Relaxed structures: Ta3WS6Se2

One point defect at a time was put into Ta3WS6Se2: Se-on-S antisite (next to 2 Ta and 1 W); Se vacancy. The perfect cell has 24 atoms. Its lattice was held, and the atoms relaxed.

A neutral Se-on-S antisite (next to 2 Ta and 1 W) in Ta3WS6Se2 (Imm2), 24-atom cell, relaxed in r2SCAN+D3(BJ):
24
Lattice="-3.3202 0 -5.7396 -3.3202 0 5.7396 1.6601 12.3201 -2.8698" pbc="T T T"
S -1.674 10.844 -4.823
S -3.324 4.647 -3.871
Se -3.323 7.853 -3.882
Ta -1.613 6.148 -2.953
W -1.66 0.027 -2.856
S -3.334 1.538 -1.959
Se -3.319 10.662 -1.9
S 0.001 10.789 -1.903
Se -4.971 4.419 -1.016
Se -1.67 4.433 -1.015
S -1.671 7.649 -1.013
S -4.971 7.666 -1.016
Ta 0.012 6.147 -0.074
Ta -3.274 0.03 0.002
Ta -0.044 0.031 0.002
Ta -3.335 6.141 -0.011
S -1.645 10.845 0.916
S -4.98 1.514 0.967
S -1.659 1.593 0.967
S -3.318 4.587 1.856
Se -3.318 7.918 1.854
W -1.659 0.031 2.814
Ta -1.71 6.151 2.803
S -3.304 1.539 3.781

A neutral Se-on-S antisite (next to 2 Ta and 1 W) in Ta3WS6Se2 (Imm2), 24-atom cell, relaxed in rVV10:
24
Lattice="-3.3674 0 -5.8168 -3.3674 0 5.8168 1.6837 12.379 -2.9084" pbc="T T T"
S -1.69 10.876 -4.887
S -3.367 4.634 -3.93
Se -3.368 7.937 -3.942
Ta -1.677 6.182 -2.972
W -1.684 0.027 -2.904
S -3.376 1.562 -1.984
Se -3.368 10.68 -1.927
S 0 10.837 -1.928
Se -5.047 4.412 -1.025
Se -1.688 4.414 -1.028
S -5.053 7.72 -1.025
S -1.682 7.72 -1.025
Ta -3.368 6.182 -0.051
Ta 0 6.171 -0.063
Ta -3.337 0.029 -0.004
Ta -0.03 0.03 -0.005
S -1.677 10.876 0.93
S -5.051 1.541 0.979
S -1.684 1.602 0.982
S -3.368 4.631 1.883
Se -3.367 7.957 1.883
Ta -1.69 6.179 2.846
W -1.684 0.029 2.869
S -3.359 1.563 3.833

A neutral Se vacancy in Ta3WS6Se2 (Imm2), 24-atom cell, relaxed in r2SCAN+D3(BJ):
23
Lattice="-3.3202 0 -5.7396 -3.3202 0 5.7396 1.6601 12.3201 -2.8698" pbc="T T T"
S -1.651 10.78 -4.845
S -3.321 4.554 -3.869
Se -3.321 7.925 -3.884
Ta -1.66 12.293 -2.884
Ta -4.793 6.137 -2.802
Ta -1.849 6.137 -2.803
S -3.322 1.472 -1.978
S -3.321 10.764 -1.925
S 0.002 10.754 -1.933
Se -4.987 4.369 -0.986
Se -1.654 4.369 -0.986
S -5.008 7.727 -0.984
S -1.634 7.727 -0.983
Ta -3.321 6.148 -0.238
W -3.321 12.295 -0.051
Ta 0 6.141 -0.033
W 0.002 12.283 -0.049
S -4.977 1.516 0.949
S -1.668 10.785 0.897
S -1.662 1.509 0.953
S -3.321 5.101 1.882
Ta -1.659 12.3 2.854
S -3.317 1.479 3.759

A neutral Se vacancy in Ta3WS6Se2 (Imm2), 24-atom cell, relaxed in rVV10:
23
Lattice="-3.3674 0 -5.8168 -3.3674 0 5.8168 1.6837 12.379 -2.9084" pbc="T T T"
S -1.673 10.808 -4.908
S -3.368 4.566 -3.924
Se -3.368 7.994 -3.939
Ta -1.683 12.347 -2.925
Ta -4.859 6.173 -2.837
Ta -1.877 6.173 -2.837
S -3.37 1.49 -2.003
S -3.369 10.797 -1.952
S 0.002 10.785 -1.961
Se -5.058 4.367 -0.998
Se -1.678 4.366 -0.998
S -5.081 7.787 -0.997
S -1.655 7.787 -0.996
Ta -3.368 6.186 -0.245
Ta 0 6.174 -0.036
W -3.368 12.348 -0.049
W 0.002 12.335 -0.048
S -1.693 10.814 0.911
S -5.048 1.535 0.961
S -1.686 1.527 0.966
S -3.368 5.138 1.907
Ta -1.683 12.354 2.891
S -3.364 1.498 3.81
